Relaxed crystal structures

Co16Si15As (R3), relaxed in r2SCAN:
{"group": "R3", "cell": {"a": 12.438, "c": 7.617}, "sites": [["As", "3a", 0, 0, 0.4082], ["Co", "3a", 0, 0, 0.1036], ["Co", "9b", 0.4999, -0.0012, 0.1045], ["Co", "9b", 0.9513, 0.1532, 0.2986], ["Co", "9b", 0.4512, 0.1521, 0.2978], ["Co", "9b", 0.9501, 0.6527, 0.2984], ["Co", "9b", 0.1191, 0.9864, 0.6339], ["Si", "9b", 0.4999, 0.0006, 0.4062], ["Si", "9b", 0.0533, 0.8527, 0.1939], ["Si", "9b", 0.2225, 0.1903, 0.5348], ["Si", "9b", 0.052, 0.3541, 0.1979], ["Si", "9b", 0.552, 0.3543, 0.1987]]}

Co16SnSi15 (R3), relaxed in r2SCAN:
{"group": "R3", "cell": {"a": 12.479, "c": 7.711}, "sites": [["Sn", "3a", 0, 0, 0.4072], ["Co", "3a", 0, 0, 0.0905], ["Co", "9b", 0.5002, -0.0026, 0.1053], ["Co", "9b", 0.9501, 0.159, 0.2933], ["Co", "9b", 0.4523, 0.1529, 0.2986], ["Co", "9b", 0.9508, 0.6544, 0.2986], ["Co", "9b", 0.1242, 0.9865, 0.6432], ["Si", "9b", 0.5006, -0.0001, 0.4055], ["Si", "9b", 0.0542, 0.8538, 0.1916], ["Si", "9b", 0.2231, 0.1894, 0.5364], ["Si", "9b", 0.0516, 0.3552, 0.1959], ["Si", "9b", 0.5507, 0.3545, 0.1981]]}

ScCo16Si15 (R3), relaxed in r2SCAN:
{"group": "R3", "cell": {"a": 12.44, "c": 7.749}, "sites": [["Sc", "3a", 0, 0, 0.4073], ["Co", "3a", 0, 0, 0.0902], ["Co", "9b", 0.4987, -0.0039, 0.105], ["Co", "9b", 0.9479, 0.1574, 0.2913], ["Co", "9b", 0.4529, 0.1542, 0.3021], ["Co", "9b", 0.9514, 0.6532, 0.3008], ["Co", "9b", 0.124, 0.986, 0.6472], ["Si", "9b", 0.501, -0.001, 0.406], ["Si", "9b", 0.0532, 0.8544, 0.1958], ["Si", "9b", 0.2204, 0.1868, 0.5358], ["Si", "9b", 0.052, 0.3556, 0.1971], ["Si", "9b", 0.5496, 0.355, 0.1979]]}

Co16Si15P (R3), relaxed in r2SCAN:
{"group": "R3", "cell": {"a": 12.408, "c": 7.569}, "sites": [["P", "3a", 0, 0, 0.4089], ["Co", "3a", 0, 0, 0.1108], ["Co", "9b", 0.5, 0, 0.104], ["Co", "9b", 0.952, 0.1505, 0.3006], ["Co", "9b", 0.451, 0.1523, 0.2976], ["Co", "9b", 0.9502, 0.652, 0.2983], ["Co", "9b", 0.1162, 0.9863, 0.6285], ["Si", "9b", 0.4997, 0.0008, 0.4064], ["Si", "9b", 0.0525, 0.8527, 0.196], ["Si", "9b", 0.2211, 0.1899, 0.5329], ["Si", "9b", 0.0523, 0.3539, 0.1982], ["Si", "9b", 0.5526, 0.3543, 0.1985]]}

Co16Si15As (R3), relaxed in r2SCAN:
{"group": "R3", "cell": {"a": 12.491, "c": 7.72}, "sites": [["As", "3a", 0, 0, 0.0809], ["Co", "3a", 0, 0, 0.3732], ["Co", "9b", 0.4954, -0.0019, 0.1046], ["Co", "9b", 0.9458, 0.1607, 0.2946], ["Co", "9b", 0.4642, 0.1659, 0.3029], ["Co", "9b", 0.9537, 0.6503, 0.3009], ["Co", "9b", 0.1196, 0.9821, 0.6339], ["Si", "9b", 0.5014, 0.0006, 0.4062], ["Si", "9b", 0.0586, 0.8508, 0.2134], ["Si", "9b", 0.2107, 0.18, 0.5195], ["Si", "9b", 0.0515, 0.3544, 0.1986], ["Si", "9b", 0.5387, 0.3542, 0.1704]]}

Co16Si15As (P1), relaxed in r2SCAN:
{"group": "P1", "cell": {"a": 8.797, "b": 8.795, "c": 8.795, "alpha": 90, "beta": 90, "gamma": 90}, "sites": [["As", "1a", 0.2073, 0.2027, 0.1998], ["As", "1a", 0.0432, 0.2988, 0.4585], ["Co", "1a", 0.0513, 0.0515, 0.0511], ["Co", "1a", 0.5518, 0.0516, 0.0528], ["Co", "1a", 0.053, 0.5515, 0.0506], ["Co", "1a", 0.0517, 0.0511, 0.5525], ["Co", "1a", 0.5526, 0.5528, 0.0515], ["Co", "1a", 0.5525, 0.0517, 0.5525], ["Co", "1a", 0.0511, 0.5536, 0.5529], ["Co", "1a", 0.551, 0.5538, 0.5522], ["Co", "1a", 0.1982, 0.4496, 0.3027], ["Co", "1a", 0.6984, 0.4482, 0.3026], ["Co", "1a", 0.1977, 0.9477, 0.3019], ["Co", "1a", 0.1983, 0.4475, 0.8011], ["Co", "1a", 0.6983, 0.9457, 0.3016], ["Co", "1a", 0.697, 0.4489, 0.8026], ["Co", "1a", 0.1981, 0.9477, 0.8015], ["Co", "1a", 0.6978, 0.948, 0.802], ["Co", "1a", 0.4507, 0.3037, 0.1981], ["Co", "1a", 0.9468, 0.3022, 0.1972], ["Co", "1a", 0.4479, 0.8019, 0.198], ["Co", "1a", 0.4482, 0.302, 0.6983], ["Co", "1a", 0.948, 0.8003, 0.1959], ["Co", "1a", 0.9449, 0.3023, 0.7006], ["Co", "1a", 0.4479, 0.8026, 0.6978], ["Co", "1a", 0.9479, 0.8022, 0.6975], ["Co", "1a", 0.304, 0.1978, 0.4499], ["Co", "1a", 0.7999, 0.197, 0.4481], ["Co", "1a", 0.3017, 0.699, 0.4472], ["Co", "1a", 0.3041, 0.1982, 0.948], ["Co", "1a", 0.802, 0.6982, 0.4481], ["Co", "1a", 0.801, 0.1977, 0.9481], ["Co", "1a", 0.3021, 0.6989, 0.946], ["Co", "1a", 0.8019, 0.6977, 0.9476], ["Si", "1a", 0.7036, 0.2028, 0.2029], ["Si", "1a", 0.2034, 0.7037, 0.2022], ["Si", "1a", 0.2055, 0.2003, 0.7082], ["Si", "1a", 0.7028, 0.7027, 0.2028], ["Si", "1a", 0.7015, 0.2031, 0.7045], ["Si", "1a", 0.2032, 0.7037, 0.7023], ["Si", "1a", 0.7028, 0.7042, 0.7037], ["Si", "1a", 0.547, 0.2975, 0.454], ["Si", "1a", 0.0469, 0.7964, 0.4526], ["Si", "1a", 0.0433, 0.2986, 0.9495], ["Si", "1a", 0.5468, 0.7969, 0.4536], ["Si", "1a", 0.5476, 0.2969, 0.9533], ["Si", "1a", 0.0464, 0.7966, 0.9519], ["Si", "1a", 0.5474, 0.7967, 0.9529], ["Si", "1a", 0.3, 0.4583, 0.0439], ["Si", "1a", 0.7966, 0.4533, 0.0467], ["Si", "1a", 0.2986, 0.9485, 0.043], ["Si", "1a", 0.301, 0.4577, 0.5489], ["Si", "1a", 0.7963, 0.9524, 0.0457], ["Si", "1a", 0.7913, 0.4566, 0.5499], ["Si", "1a", 0.297, 0.953, 0.5468], ["Si", "1a", 0.7957, 0.9522, 0.5475], ["Si", "1a", 0.4579, 0.0442, 0.2996], ["Si", "1a", 0.9468, 0.039, 0.2957], ["Si", "1a", 0.454, 0.5482, 0.2965], ["Si", "1a", 0.4539, 0.0463, 0.7971], ["Si", "1a", 0.9514, 0.551, 0.2929], ["Si", "1a", 0.9525, 0.0456, 0.7975], ["Si", "1a", 0.4537, 0.5476, 0.7967], ["Si", "1a", 0.9528, 0.5479, 0.7968]]}
